Relaxed structures: Cmce Ba2PdF6(100) on I-42m Cu2CdGeTe4(001)

1 cell of Ba2PdF6(100) on 1 of Cu2CdGeTe4(001), with [001] along [100]; the film is strained by +0.2% and +0.2% in the plane and −0.1% along its normal. The learned potential PET-MAD placed the film on the substrate, for up to three pairs of terminations. DFT then relaxed up to 6 Å on each side of the interface, with the rest of the substrate held and the rest of the film rigid, and the same atoms of each slab alone.

The interface (12 Ba, 4 Cd, 8 Cu, 36 F, 4 Ge, 6 Pd and 16 Te atoms), relaxed in r2SCAN+rVV10:
86
Lattice="6.1527 0 0 0 6.1527 0 0 0 61.44" pbc="T T F"
Cu 3.08 0.031 6.614
Te 4.927 1.585 6.654
Te 1.264 4.595 6.656
Cd 3.074 3.067 8.229
Ge 6.15 6.15 8.345
Te 1.471 1.457 9.955
Te 4.674 4.692 9.952
Cu 3.076 0 11.287
Cu 0 3.076 11.287
Te 4.527 1.626 12.627
Te 1.626 4.527 12.627
Cd 0 0 14.271
Ge 3.076 3.076 14.271
Te 1.626 1.626 15.915
Te 4.527 4.527 15.915
Cu 3.076 0 17.256
Cu 0 3.076 17.256
Te 4.702 1.45 18.596
Te 1.45 4.702 18.596
Ge 0 0 20.24
Cd 3.076 3.076 20.24
Te 1.45 1.45 21.884
Te 4.702 4.702 21.884
Cu 3.076 0 23.225
Cu 0 3.076 23.225
Te 4.54 1.63 24.555
Te 1.621 4.514 24.554
Ge 3.08 3.071 26.213
Cd 0.002 6.144 26.209
Te 1.761 1.493 27.82
Te 4.387 4.656 27.826
Cu 6.151 3.077 28.575
F 5.039 1.817 29.91
F 1.12 4.257 29.946
Ba 3.108 3.061 30.999
Ba 0.025 6.14 31.176
F 1.081 2.069 32.346
F 2.221 5.203 32.333
F 4.095 1.034 32.448
F 5.137 4.056 32.352
Pd 0.046 3.071 33.738
Pd 3.12 6.15 33.807
F 1.045 2.1 35.148
F 5.223 4.056 35.154
F 2.107 5.122 35.153
F 4.063 0.941 35.26
Ba 0.061 0.008 36.509
Ba 3.137 3.084 36.513
F 1.597 1.515 38.037
F 4.676 1.578 38.039
F 1.598 4.592 38.037
F 4.675 4.654 38.037
Ba 3.137 0.009 39.562
Ba 0.059 3.086 39.566
F 5.226 0.988 40.891
F 2.158 2.104 40.882
F 4.115 4.073 40.894
F 1.046 5.186 40.887
Pd 0.062 0.01 42.294
Pd 3.132 3.085 42.295
F 5.227 0.986 43.701
F 2.152 2.093 43.694
F 4.115 4.063 43.704
F 1.048 5.183 43.698
Ba 3.137 0.007 45.026
Ba 0.061 3.085 45.022
F 1.598 1.516 46.55
F 4.675 1.578 46.551
F 1.597 4.592 46.55
F 4.676 4.654 46.552
Ba 0.059 0.01 48.08
Ba 3.137 3.085 48.076
F 4.115 0.996 49.407
F 1.046 2.109 49.4
F 5.226 4.064 49.405
F 2.158 5.181 49.396
Pd 3.133 0.008 50.79
Pd 0.065 3.09 50.818
F 4.119 0.996 52.175
F 1.067 2.092 52.23
F 5.215 4.091 52.228
F 2.139 5.159 52.157
Ba 0.067 0.014 53.567
Ba 3.143 3.092 53.573
F 4.733 1.604 54.787
F 1.564 4.594 54.788

The strained slab of Cmce Ba2PdF6(100) alone (12 Ba, 36 F and 6 Pd atoms), relaxed in r2SCAN+rVV10:
54
Lattice="6.1527 0 0 0 6.1527 0 0 0 38.4" pbc="T T F"
F 4.43 1.28 6.755
F 1.237 4.237 6.836
Ba 3.082 2.99 7.954
Ba 6.142 6.083 7.95
F 1.011 2.012 9.215
F 5.157 4.02 9.22
F 2.273 5.277 9.181
F 4.216 1.06 9.542
Pd 0.035 3.04 10.618
Pd 3.114 6.12 10.745
F 1.03 2.081 12.024
F 5.231 4.028 12.031
F 2.015 5.029 11.979
F 3.965 0.823 12.308
Ba 3.136 3.072 13.412
Ba 0.06 6.149 13.408
F 1.597 1.503 14.936
F 4.675 1.566 14.938
F 1.597 4.58 14.936
F 4.674 4.642 14.936
Ba 0.058 3.074 16.465
Ba 3.136 6.149 16.461
F 5.225 0.976 17.79
F 2.157 2.092 17.781
F 4.114 4.061 17.792
F 1.045 5.174 17.785
Pd 3.131 3.073 19.194
Pd 0.061 6.15 19.192
F 5.226 0.974 20.6
F 2.151 2.081 20.593
F 4.114 4.051 20.603
F 1.047 5.171 20.596
Ba 0.06 3.073 21.921
Ba 3.136 6.148 21.925
F 1.597 1.504 23.449
F 4.674 1.565 23.449
F 1.597 4.58 23.449
F 4.675 4.642 23.451
Ba 3.136 3.073 24.974
Ba 0.058 6.15 24.978
F 4.114 0.984 26.305
F 1.045 2.097 26.299
F 5.225 4.052 26.303
F 2.157 5.169 26.294
Pd 0.064 3.078 27.716
Pd 3.132 6.149 27.689
F 4.118 0.984 29.074
F 1.065 2.08 29.128
F 5.214 4.079 29.127
F 2.138 5.147 29.055
Ba 0.066 0.002 30.466
Ba 3.142 3.08 30.472
F 4.732 1.592 31.685
F 1.563 4.582 31.686
